Relaxed structures from a DFT study of an O vacancy holding one H in amorphous InGaZnO4

They can include metastable forms and reference structures, such as a clean host or a free molecule. Learned potentials proposed many of the starting structures, and made any amorphous part.

A periodic cell (Ga24HIn24O95Zn24, charge +1), relaxed in r2SCAN:
168
Lattice="12.9229 0 0 0 12.9229 0 0 0 12.9229" pbc="T T T"
O 5.835 0.842 0.032
O 8.55 8.345 0.107
Ga 7.014 5.027 0.229
Ga 12.785 10.759 0.277
O 9.691 2.814 0.361
O 1.457 4.105 0.644
O 8.863 5.479 0.572
In 3.816 0.465 0.683
O 11.324 9.819 0.757
O 11.043 0.202 1.026
Ga 9.694 7.093 0.994
O 6.523 10.428 1.03
Ga 3.291 4.228 1.156
O 8.165 0.023 1.33
O 4.685 8.189 1.264
In 6.792 8.37 1.292
O 3.448 11.116 1.271
Ga 0.034 0.637 1.628
O 12.185 2.428 1.744
O 6.915 3.821 1.679
O 0.399 11.713 1.677
Zn 6.654 1.126 1.797
Ga 1.731 6.982 1.81
O 2.022 0.838 1.901
In 9.174 3.939 2.033
Ga 5.171 11.037 2.062
In 0.009 4.368 2.192
O 3.192 5.891 2.153
Ga 9.703 12.912 2.29
O 5.052 12.833 2.428
O 10.349 7.669 2.579
O 2.214 8.567 2.644
Zn 10.899 9.57 2.637
Zn 2.13 11.784 2.564
O 3.508 3.321 2.758
O 7.194 7.068 2.772
O 0.38 6.323 2.888
Ga 4.031 8.393 2.945
O 10.973 4.536 2.975
O 10.265 11.423 3.241
O 9.58 1.48 3.42
O 4.931 9.931 3.481
O 12.705 0.693 3.578
Ga 6.691 3.666 3.584
O 6.507 1.81 3.651
In 2.06 2.074 3.679
Zn 3.756 5.011 3.821
Zn 11.041 6.353 3.842
In 11.438 2.359 3.904
O 8.416 4.286 3.938
O 0.493 3.397 4.017
O 12.258 9.745 4.121
Zn 1.295 9.364 4.161
Zn 5.051 0.571 4.309
O 5.615 4.902 4.322
Ga 6.301 6.626 4.272
O 1.674 11.268 4.318
O 4.577 7.415 4.384
In 12.417 11.866 4.583
O 7.993 9.715 4.714
Zn 8.122 1.267 4.766
Zn 0.952 6.358 4.842
Zn 9.186 11.203 4.821
O 3.252 0.987 4.865
Zn 6.04 10.135 5.039
O 2.699 5.528 5.391
O 10.277 7.561 5.425
O 12.203 5.686 5.513
O 1.566 8.074 5.608
O 5.034 11.969 5.56
Zn 9.205 3.932 5.659
Ga 8.557 8.263 5.674
Zn 11.561 8.958 5.699
O 7.127 7.101 5.839
O 8.068 12.517 5.791
O 11.006 2.916 5.9
Zn 3.423 7.385 5.91
O 7.789 2.671 6.009
Zn 12.819 3.892 6.019
O 10.804 11.757 6.041
In 2.741 12.218 5.977
O 0.59 12.77 6.417
O 1.662 3.045 6.485
Ga 2.838 4.405 6.847
Zn 10.925 6.219 6.866
O 5.968 9.774 6.945
Zn 6.412 11.996 6.911
O 2.536 10.49 7.098
O 4.491 3.755 7.27
Zn 1.24 9.12 7.271
O 12.261 9.611 7.344
O 9.653 4.8 7.428
O 8.656 8.597 7.505
In 9.3 12.484 7.52
O 4.128 7.772 7.688
Zn 4.222 9.939 7.663
In 0.941 1.573 7.779
Ga 7.413 2.405 7.757
In 6.571 7.941 7.838
In 12.259 11.711 7.764
O 2.906 0.59 7.862
O 6.179 0.912 7.89
In 10.711 2.799 8.164
O 12.632 3.542 8.186
O 9.06 1.516 8.269
In 4.407 1.96 8.284
O 2.233 5.45 8.282
O 11.327 7.19 8.44
O 11.944 0.883 8.549
Zn 6.005 4.34 8.478
In 10.341 9.079 8.63
O 7.56 11.788 8.637
O 6.951 6.001 8.709
O 10.388 11.235 8.815
Ga 8.629 5.163 8.95
Ga 2.934 7.067 8.898
O 1.422 8.15 9.033
Zn 0.739 4.66 9.264
O 4.432 11.087 9.293
O 0.826 11.732 9.441
Ga 12.689 7.532 9.605
H 8.271 1.097 9.675
Ga 6.295 12.765 9.701
In 2.888 12.516 9.775
O 6.241 8.603 9.902
O 1.512 1.469 10.031
O 4.699 3.587 9.984
O 9.785 3.817 9.982
O 4.761 0.861 10.138
Zn 8.416 10.921 10.163
O 9.07 6.272 10.359
O 11.888 9.019 10.372
O 9.056 9.096 10.351
In 12.608 0.436 10.524
O 7.679 1.061 10.478
O 3.719 6.583 10.48
Zn 0.426 10.237 10.519
O 12.764 5.951 10.551
Ga 5.315 10.052 10.554
O 1.855 4.305 10.929
Ga 3.673 4.792 10.862
In 7.662 7.598 11.06
O 6.509 11.399 11.072
O 10.657 1.27 11.383
In 8.814 2.592 11.422
In 10.691 5.455 11.351
In 5.458 2.347 11.587
O 4.063 9.336 11.716
O 12.023 11.672 11.7
O 7.06 3.719 11.796
In 1.744 2.425 11.917
O 2.939 12.308 11.877
In 10.36 9.192 11.984
O 9.178 11.328 11.965
Ga 0.782 5.357 12.173
O 1.227 9.929 12.274
Ga 10.452 12.543 12.306
O 12.05 4.234 12.406
O 0.134 1.326 12.519
O 6.377 6.701 12.533
O 10.944 7.146 12.54
In 4.087 7.223 12.482
Ga 2.931 10.553 12.505
O 4.214 5.023 12.64
O 3.601 2.447 12.776
Ga 11.474 2.422 12.918
O 1.688 6.836 12.882
Zn 7.387 11.807 12.862

A periodic cell (Ga24HIn24O95Zn24, charge +1), relaxed in HSE06:
168
Lattice="12.9229 0 0 0 12.9229 0 0 0 12.9229" pbc="T T T"
O 5.789 0.896 0.044
O 8.544 8.349 0.102
Ga 7.034 5.026 0.217
Ga 12.8 10.759 0.246
O 9.688 2.827 0.361
O 8.864 5.493 0.582
In 3.804 0.475 0.684
O 1.423 4.113 0.661
O 11.356 9.8 0.723
O 11.036 0.192 1.022
Ga 9.704 7.102 0.973
O 6.521 10.41 1.052
Ga 3.254 4.251 1.16
O 8.165 0.023 1.301
O 4.709 8.151 1.275
In 6.805 8.364 1.309
O 3.448 11.112 1.27
Ga 0.014 0.631 1.625
O 0.413 11.723 1.631
O 12.176 2.423 1.743
O 6.932 3.846 1.673
Zn 6.651 1.105 1.789
Ga 1.706 6.978 1.813
O 2.017 0.841 1.906
In 9.184 3.963 2.024
Ga 5.16 11.027 2.066
In 0.015 4.345 2.23
O 3.169 5.897 2.161
Ga 9.693 12.896 2.276
O 5.045 12.821 2.42
O 10.375 7.669 2.549
O 2.213 8.556 2.642
Zn 10.902 9.585 2.61
Zn 2.118 11.788 2.552
O 3.485 3.341 2.756
O 7.211 7.105 2.805
O 0.378 6.301 2.909
Ga 4.027 8.38 2.94
O 10.979 4.527 2.972
O 10.191 11.383 3.197
O 9.583 1.437 3.432
O 4.923 9.918 3.48
O 12.658 0.658 3.562
O 6.503 1.813 3.64
Ga 6.702 3.666 3.565
In 2.079 2.07 3.663
Zn 3.764 5.026 3.825
Zn 11.064 6.359 3.824
In 11.424 2.328 3.901
O 8.432 4.246 3.926
O 0.489 3.342 4.023
O 12.26 9.779 4.116
Zn 1.295 9.37 4.153
Zn 5.043 0.568 4.301
O 5.631 4.905 4.299
Ga 6.3 6.632 4.28
O 1.679 11.278 4.315
O 4.568 7.4 4.378
In 12.454 11.873 4.626
O 7.983 9.723 4.739
Zn 8.114 1.276 4.768
Zn 9.173 11.216 4.806
O 3.241 0.981 4.863
Zn 0.954 6.351 4.865
Zn 6.028 10.134 5.051
O 2.703 5.512 5.412
O 10.281 7.578 5.416
O 12.205 5.675 5.524
O 1.563 8.075 5.599
O 5.04 11.978 5.569
Zn 9.208 3.913 5.663
Ga 8.557 8.267 5.67
Zn 11.555 8.987 5.687
O 7.124 7.115 5.842
O 8.074 12.522 5.8
O 11.006 2.895 5.891
Zn 3.418 7.379 5.911
O 7.783 2.671 6.02
Zn 12.806 3.87 6.02
O 10.816 11.768 6.034
In 2.751 12.218 5.978
O 0.602 12.766 6.434
O 1.65 3.043 6.521
Ga 2.833 4.393 6.868
Zn 10.914 6.229 6.86
Zn 6.416 12.012 6.922
O 5.954 9.769 6.962
O 2.548 10.483 7.054
O 4.478 3.734 7.295
Zn 1.24 9.127 7.26
O 12.264 9.633 7.335
O 9.656 4.796 7.431
O 8.666 8.603 7.5
In 9.303 12.483 7.508
O 4.104 7.77 7.695
Zn 4.207 9.919 7.693
In 0.953 1.562 7.797
Ga 7.436 2.415 7.771
In 6.594 7.959 7.842
In 12.259 11.72 7.774
O 2.919 0.593 7.884
O 6.2 0.931 7.912
O 9.088 1.509 8.25
In 10.714 2.799 8.166
O 12.619 3.528 8.2
In 4.424 1.947 8.299
O 2.241 5.438 8.305
O 11.321 7.215 8.428
Zn 5.973 4.362 8.492
O 11.967 0.876 8.56
In 10.343 9.089 8.619
O 7.569 11.804 8.643
O 6.945 6.012 8.677
O 10.384 11.232 8.788
Ga 8.603 5.141 8.936
Ga 2.921 7.066 8.904
O 1.409 8.144 9.021
Zn 0.726 4.661 9.266
O 4.367 11.038 9.33
O 0.838 11.743 9.437
Ga 12.678 7.54 9.598
H 8.342 1.093 9.67
Ga 6.356 12.81 9.732
In 2.899 12.522 9.789
O 6.267 8.613 9.913
O 1.519 1.468 10.046
O 4.669 3.602 10.008
O 9.783 3.809 9.981
O 4.797 0.868 10.144
Zn 8.424 10.911 10.156
O 9.075 9.086 10.346
O 9.032 6.236 10.362
O 11.895 9.032 10.361
In 12.622 0.443 10.528
O 7.754 1.058 10.471
O 12.743 5.958 10.535
O 3.694 6.594 10.496
Zn 0.447 10.235 10.499
Ga 5.327 10.059 10.56
O 1.824 4.312 10.947
Ga 3.632 4.806 10.873
In 7.678 7.603 11.065
O 6.525 11.406 11.069
In 10.688 5.456 11.31
O 10.665 1.279 11.391
In 8.815 2.608 11.429
In 5.419 2.381 11.607
O 12.036 11.689 11.687
O 7.054 3.708 11.799
O 4.106 9.337 11.751
In 1.723 2.44 11.921
O 2.967 12.311 11.881
In 10.376 9.188 11.967
O 9.211 11.315 11.955
Ga 0.741 5.361 12.183
O 1.251 9.945 12.249
Ga 10.466 12.55 12.295
O 12.028 4.237 12.374
O 0.129 1.34 12.517
O 6.388 6.692 12.522
O 10.919 7.142 12.495
In 4.135 7.225 12.476
Ga 2.953 10.556 12.501
O 4.178 5.039 12.645
O 3.562 2.46 12.779
Ga 11.469 2.433 12.915
O 1.623 6.83 12.899
Zn 7.44 11.733 12.877

A periodic cell (Ga24HIn24O95Zn24, charge +1), relaxed in r2SCAN:
168
Lattice="12.9229 0 0 0 12.9229 0 0 0 12.9229" pbc="T T T"
O 5.782 0.73 0.111
Ga 11.189 1.922 0.075
O 9.627 2.856 0.09
O 8.479 8.353 0.067
Ga 6.941 5.126 0.322
Ga 12.733 10.76 0.312
O 1.553 3.975 0.619
O 8.795 5.481 0.573
In 3.768 0.445 0.68
O 11.218 9.873 0.743
O 10.862 0.164 0.925
Ga 9.608 7.086 0.955
O 6.409 10.465 0.978
Ga 3.333 4.141 1.168
In 6.725 8.425 1.228
O 4.655 8.133 1.286
O 3.405 11.082 1.312
O 8.058 12.847 1.401
O 6.869 3.771 1.6
Ga 0.136 0.714 1.657
O 12.065 2.346 1.683
O 0.305 11.755 1.726
Ga 1.776 6.942 1.821
O 2.03 0.862 1.93
Zn 6.595 1.063 1.871
In 9.188 3.865 1.902
In 12.808 4.358 1.926
Ga 5.137 11.054 2.116
O 3.179 5.793 2.165
Ga 9.61 12.851 2.299
O 4.959 12.836 2.485
O 10.273 7.595 2.552
Zn 10.835 9.454 2.594
Zn 2.128 11.799 2.574
O 7.159 7.055 2.658
O 2.25 8.524 2.662
O 3.646 3.232 2.765
O 0.346 6.292 2.786
O 10.938 4.472 2.93
Ga 4.064 8.407 2.973
O 10.233 11.388 3.244
O 9.596 1.461 3.375
Ga 6.702 3.641 3.512
O 5.012 9.912 3.528
O 12.716 0.721 3.586
O 6.588 1.794 3.704
Zn 11.141 6.336 3.737
In 2.112 2.14 3.75
O 0.496 3.428 3.833
O 8.427 4.236 3.827
Zn 3.816 4.971 3.805
In 11.437 2.394 3.86
O 12.306 9.567 3.897
Ga 6.327 6.618 4.197
Zn 1.313 9.315 4.163
In 12.342 11.725 4.162
O 5.671 4.884 4.295
O 1.59 11.255 4.288
Zn 5.117 0.578 4.352
O 4.595 7.361 4.362
Zn 1.005 6.323 4.696
O 3.28 0.89 4.836
Zn 8.255 1.341 4.842
Zn 9.338 11.255 5.036
O 8.125 9.777 5.062
Zn 6.164 10.21 5.094
O 2.704 5.466 5.333
O 12.244 5.686 5.382
O 10.351 7.677 5.429
O 5.546 12.043 5.512
Zn 9.231 4.049 5.569
O 1.602 8.002 5.567
Zn 11.518 9.236 5.637
O 7.112 7.1 5.781
Ga 8.601 8.163 5.769
O 11.146 11.274 5.842
O 11.009 3.023 5.86
Zn 12.864 3.884 5.857
Zn 3.428 7.305 5.87
In 2.507 12.299 5.986
O 7.945 2.724 6.102
O 8.587 12.737 6.081
O 1.656 2.975 6.315
O 0.544 12.906 6.46
Ga 2.791 4.348 6.796
Zn 11.142 6.366 6.756
O 2.495 10.47 6.907
Zn 6.783 12.23 6.913
O 5.943 9.772 6.998
Zn 1.302 9.001 7.242
O 4.437 3.73 7.268
O 9.672 5.022 7.329
O 12.337 9.445 7.403
Zn 4.18 10.068 7.581
In 12.358 11.59 7.639
O 4.077 7.704 7.656
O 8.723 7.978 7.708
In 0.854 1.613 7.78
Ga 7.427 2.568 7.832
In 6.286 7.928 7.806
O 2.867 0.616 7.866
O 6.274 1.003 7.936
In 9.564 12.869 7.985
In 10.697 3.166 8.14
O 12.722 3.517 8.105
O 2.191 5.401 8.219
In 4.42 1.941 8.292
Zn 5.989 4.39 8.398
O 11.708 0.787 8.47
Ga 8.711 6.157 8.45
O 11.305 7.086 8.494
O 9.07 1.907 8.599
O 6.83 6.098 8.603
In 10.431 9.056 8.623
O 10.515 11.165 8.696
O 7.734 11.951 8.726
Ga 2.934 6.966 8.901
O 1.459 8.09 9.027
Zn 0.752 4.624 9.288
O 4.068 10.861 9.341
O 0.784 11.703 9.426
Ga 12.721 7.497 9.593
Ga 6.443 0.029 9.729
In 2.83 12.52 9.789
O 6.256 8.681 9.907
O 1.35 1.461 10.009
O 4.789 3.549 10.017
O 4.693 0.766 10.074
O 10.432 3.726 10.212
Zn 8.148 10.721 10.166
O 8.968 6.145 10.284
O 9.062 9.039 10.266
In 12.483 0.358 10.445
O 11.9 8.971 10.365
O 12.82 5.931 10.538
O 3.755 6.485 10.466
Ga 5.179 10.047 10.535
Zn 0.406 10.224 10.545
O 7.308 1.296 10.784
In 8.967 2.459 10.947
O 1.878 4.28 10.933
H 6.884 4.414 10.924
Ga 3.717 4.694 10.922
In 7.646 7.57 11.035
O 6.385 11.421 10.971
O 10.538 0.975 11.297
In 10.717 5.433 11.371
In 5.523 2.196 11.57
O 7.066 3.908 11.731
O 11.961 11.565 11.682
O 4.032 9.294 11.781
In 1.656 2.404 11.929
In 10.312 9.187 11.943
O 8.987 11.177 11.949
O 2.872 12.278 11.908
Ga 0.844 5.412 12.182
O 1.175 9.919 12.332
Ga 10.323 12.294 12.256
O 0.038 1.249 12.497
O 6.323 6.733 12.494
In 4.046 7.191 12.481
O 10.809 7.193 12.462
Ga 2.895 10.521 12.537
O 3.594 2.365 12.667
O 4.285 4.969 12.684
O 12.152 4.699 12.793
Zn 7.194 11.909 12.81
O 1.817 6.842 12.88

A periodic cell (Ga24HIn24O95Zn24, charge +1), relaxed in HSE06:
168
Lattice="12.9229 0 0 0 12.9229 0 0 0 12.9229" pbc="T T T"
O 5.769 0.746 0.107
Ga 11.178 1.907 0.086
O 9.623 2.847 0.108
O 8.466 8.354 0.062
Ga 6.954 5.122 0.299
Ga 12.736 10.752 0.293
O 1.544 3.974 0.627
O 8.799 5.487 0.569
In 3.766 0.439 0.659
O 11.223 9.864 0.717
O 10.853 0.154 0.926
Ga 9.6 7.094 0.944
O 6.395 10.453 0.985
Ga 3.314 4.164 1.18
In 6.723 8.424 1.228
O 4.665 8.103 1.285
O 3.398 11.076 1.306
O 8.056 12.83 1.406
Ga 0.131 0.706 1.649
O 6.886 3.797 1.594
O 12.065 2.336 1.679
O 0.304 11.751 1.699
Ga 1.773 6.937 1.83
O 2.026 0.855 1.916
Zn 6.59 1.043 1.869
In 9.197 3.889 1.893
In 12.807 4.34 1.928
Ga 5.122 11.047 2.117
O 3.17 5.794 2.184
Ga 9.606 12.834 2.301
O 10.288 7.578 2.532
O 4.94 12.83 2.469
Zn 10.839 9.438 2.574
Zn 2.119 11.799 2.564
O 7.181 7.117 2.688
O 2.26 8.512 2.666
O 3.636 3.242 2.762
O 0.354 6.267 2.793
O 10.948 4.452 2.923
Ga 4.072 8.393 2.968
O 10.226 11.366 3.232
O 9.611 1.419 3.396
Ga 6.716 3.639 3.495
O 5.006 9.904 3.521
O 12.688 0.691 3.564
O 6.584 1.8 3.692
In 2.127 2.126 3.707
Zn 11.176 6.326 3.711
O 0.5 3.381 3.826
O 8.445 4.205 3.814
Zn 3.832 4.976 3.819
In 11.435 2.367 3.855
O 12.313 9.551 3.875
In 12.321 11.697 4.113
Ga 6.338 6.631 4.2
Zn 1.322 9.322 4.158
Zn 5.105 0.57 4.34
O 5.697 4.893 4.268
O 1.565 11.27 4.282
O 4.598 7.35 4.358
Zn 1.014 6.328 4.716
O 3.261 0.884 4.832
Zn 8.255 1.345 4.847
O 8.146 9.788 5.083
Zn 6.185 10.213 5.086
Zn 9.359 11.263 5.053
O 2.709 5.455 5.35
O 12.253 5.684 5.386
O 10.354 7.695 5.431
O 5.652 12.062 5.469
Zn 9.236 4.028 5.566
O 1.614 8.013 5.568
Zn 11.54 9.239 5.633
O 11.013 3.022 5.848
Zn 12.854 3.867 5.833
O 7.118 7.115 5.781
Ga 8.606 8.173 5.777
O 11.184 11.265 5.816
Zn 3.434 7.301 5.872
In 2.446 12.327 5.988
O 7.941 2.724 6.109
O 8.645 12.758 6.103
O 1.62 2.994 6.376
O 0.529 0.014 6.506
Zn 11.127 6.379 6.741
Ga 2.775 4.349 6.82
O 2.512 10.496 6.88
Zn 6.833 12.282 6.902
O 5.924 9.749 6.982
Zn 1.319 9.025 7.244
O 4.412 3.723 7.295
O 9.668 5.034 7.337
O 12.354 9.462 7.405
Zn 4.186 10.101 7.586
In 12.343 11.594 7.639
O 4.072 7.682 7.665
O 8.736 7.98 7.709
In 0.839 1.619 7.82
Ga 7.431 2.575 7.842
In 6.27 7.929 7.802
O 2.866 0.63 7.881
O 6.276 1.01 7.942
In 9.583 12.889 8.011
In 10.665 3.22 8.159
O 12.682 3.478 8.175
O 2.175 5.404 8.236
In 4.427 1.935 8.293
Zn 5.977 4.398 8.403
Ga 8.696 6.172 8.448
O 11.697 0.726 8.503
O 11.323 7.103 8.478
O 9.086 1.923 8.6
O 6.823 6.112 8.587
In 10.434 9.049 8.624
O 10.492 11.14 8.651
O 7.752 11.981 8.737
Ga 2.928 6.964 8.911
O 1.461 8.094 9.029
Zn 0.737 4.625 9.298
O 4.058 10.854 9.356
O 0.794 11.703 9.428
Ga 12.724 7.505 9.587
Ga 6.455 0.039 9.734
In 2.833 12.521 9.787
O 6.259 8.681 9.908
O 1.339 1.454 10.026
O 4.771 3.548 10.04
O 4.7 0.761 10.065
O 10.388 3.75 10.234
Zn 8.16 10.731 10.158
O 8.967 6.172 10.276
O 9.066 9.046 10.266
O 11.899 8.973 10.363
In 12.49 0.348 10.454
O 12.812 5.945 10.542
O 3.733 6.478 10.481
Ga 5.185 10.046 10.537
Zn 0.416 10.216 10.531
O 7.305 1.317 10.781
H 6.873 4.394 10.916
Ga 3.697 4.688 10.939
In 8.965 2.457 10.971
O 1.859 4.279 10.951
In 7.646 7.581 11.033
O 6.392 11.419 10.962
O 10.538 0.98 11.31
In 10.718 5.448 11.369
In 5.508 2.187 11.561
O 7.056 3.903 11.726
O 11.964 11.573 11.678
O 4.046 9.292 11.788
In 1.643 2.407 11.935
In 10.309 9.183 11.932
O 8.999 11.18 11.945
O 2.894 12.267 11.899
Ga 0.835 5.423 12.188
O 1.183 9.926 12.319
Ga 10.33 12.293 12.255
O 10.788 7.199 12.446
O 0.033 1.254 12.5
O 6.33 6.724 12.484
In 4.048 7.188 12.479
Ga 2.902 10.517 12.53
O 3.574 2.346 12.648
O 4.261 4.972 12.694
O 12.149 4.729 12.805
Zn 7.204 11.879 12.817
O 1.818 6.836 12.894

A periodic cell (Ga24HIn24O95Zn24, charge +1), relaxed in r2SCAN:
168
Lattice="12.9229 0 0 0 12.9229 0 0 0 12.9229" pbc="T T T"
Ga 6.818 5.057 0.105
O 8.51 8.393 0.14
O 5.764 0.658 0.153
Ga 11.219 1.891 0.153
O 9.653 2.82 0.196
Ga 12.758 10.787 0.446
O 8.733 5.518 0.5
O 1.565 4.014 0.681
In 3.772 0.443 0.752
O 11.294 9.818 0.869
O 10.897 0.101 0.98
Ga 9.612 7.086 0.999
O 6.462 10.482 1.025
Ga 3.377 4.149 1.189
In 6.726 8.417 1.237
O 8.098 0.057 1.344
O 4.653 8.179 1.29
O 3.433 11.068 1.384
Ga 0.23 0.747 1.744
O 6.716 3.992 1.659
O 12.09 2.327 1.751
In 9.038 3.926 1.826
Ga 1.776 6.944 1.764
O 0.409 11.822 1.786
Zn 6.551 0.957 1.943
In 12.737 4.402 1.937
O 2.11 0.933 2.038
O 3.252 5.868 2.102
Ga 5.158 11.003 2.151
Ga 9.608 12.667 2.279
O 10.301 7.572 2.606
O 2.176 8.544 2.644
O 4.986 12.763 2.602
O 0.375 6.289 2.715
O 7.215 7.112 2.719
Zn 10.787 9.483 2.739
Zn 2.194 11.855 2.67
O 3.702 3.37 2.889
O 10.811 4.421 2.872
Ga 3.979 8.392 2.944
O 9.756 11.11 3.223
Ga 6.509 3.654 3.464
O 9.822 1.024 3.607
O 5.002 9.835 3.565
O 12.87 0.84 3.705
O 6.392 1.803 3.75
O 8.377 3.528 3.766
Zn 3.829 5.144 3.821
In 2.079 2.249 3.864
In 11.392 2.407 3.857
O 0.431 3.543 3.872
Zn 10.646 6.159 3.897
Zn 1.221 9.379 4.126
O 12.261 9.967 4.078
Ga 6.317 6.788 4.215
O 4.477 7.253 4.297
O 1.799 11.254 4.397
Zn 5.047 0.538 4.465
Zn 8.243 1.638 4.513
O 5.829 4.968 4.58
Zn 0.86 6.33 4.62
In 12.658 12.007 4.681
O 3.241 0.97 4.915
H 9.26 5.824 4.865
Zn 9.21 11.621 4.99
O 2.62 5.463 5.33
Zn 5.821 10.109 5.259
O 12.108 5.78 5.395
Zn 9.224 4.278 5.514
O 1.525 8.006 5.488
O 6.874 7.679 5.698
O 10.168 8.138 5.668
Zn 11.326 9.629 5.722
O 7.916 10.34 5.69
O 10.878 3.082 5.833
Zn 3.311 7.292 5.848
O 5.177 12.008 5.777
Zn 12.735 3.956 5.88
Ga 8.438 8.58 6.026
O 8.329 0.324 6.096
O 10.921 11.708 6.053
In 2.802 12.258 6.114
O 1.538 2.969 6.296
O 7.612 3.28 6.303
O 0.665 12.77 6.496
Ga 2.761 4.278 6.735
Zn 6.144 4.522 6.668
Zn 10.981 6.559 6.706
O 4.447 3.614 7.013
Zn 6.725 11.705 7.002
O 2.321 10.473 7.087
Zn 1.192 8.901 7.182
O 5.749 9.797 7.202
Ga 7.725 1.757 7.252
O 9.705 5.097 7.428
O 12.303 9.558 7.402
O 3.987 7.664 7.632
In 0.87 1.595 7.809
Zn 3.941 9.906 7.795
In 9.817 12.736 7.802
In 6.173 7.864 7.885
O 8.531 8.022 7.869
In 12.584 11.549 7.912
O 2.887 0.685 7.95
O 6.237 1.074 8.01
O 6.762 5.845 7.971
O 12.655 3.466 8.146
In 10.605 3.303 8.182
O 2.237 5.237 8.245
O 9.214 1.762 8.355
In 4.44 2.058 8.42
Ga 8.551 6.12 8.428
O 11.922 0.63 8.549
O 11.292 7.167 8.481
O 7.814 11.96 8.633
In 10.402 9.048 8.7
Ga 2.892 6.853 8.885
O 1.414 7.965 8.945
O 10.547 11.131 8.874
Zn 0.746 4.542 9.322
O 4.036 10.833 9.462
Ga 12.696 7.465 9.622
O 0.905 11.677 9.643
Ga 6.509 0.016 9.707
O 6.181 8.536 9.943
In 2.906 12.565 9.892
O 4.775 0.694 10.127
O 1.41 1.495 10.1
O 4.606 3.359 10.075
O 10.27 3.735 10.25
O 8.827 6.161 10.243
Zn 8.33 10.849 10.164
O 3.754 6.47 10.447
O 11.942 8.952 10.429
O 9.09 9.086 10.368
O 12.761 5.876 10.523
In 12.58 0.377 10.588
Ga 5.23 10.015 10.565
Zn 0.434 10.189 10.717
O 7.403 1.166 10.83
Ga 3.75 4.682 10.904
O 6.485 11.355 10.919
O 1.878 4.3 10.976
In 7.692 7.642 11.121
In 8.82 2.575 11.169
O 10.61 1.045 11.364
In 10.644 5.438 11.38
In 5.586 2.178 11.616
O 7.053 3.713 11.798
O 4.067 9.307 11.83
O 11.99 11.544 11.772
In 1.72 2.439 12.013
In 10.364 9.234 12.04
O 9.031 11.209 12.006
O 2.88 12.295 12.006
Ga 0.824 5.403 12.187
Ga 10.354 12.348 12.259
O 6.312 6.797 12.506
In 4.061 7.196 12.47
O 10.775 7.187 12.463
O 1.205 9.91 12.479
O 0.112 1.256 12.6
Ga 2.925 10.525 12.603
O 4.341 4.977 12.667
O 3.64 2.403 12.82
O 12.129 4.681 12.787
O 1.816 6.849 12.827
Zn 7.195 11.946 12.802
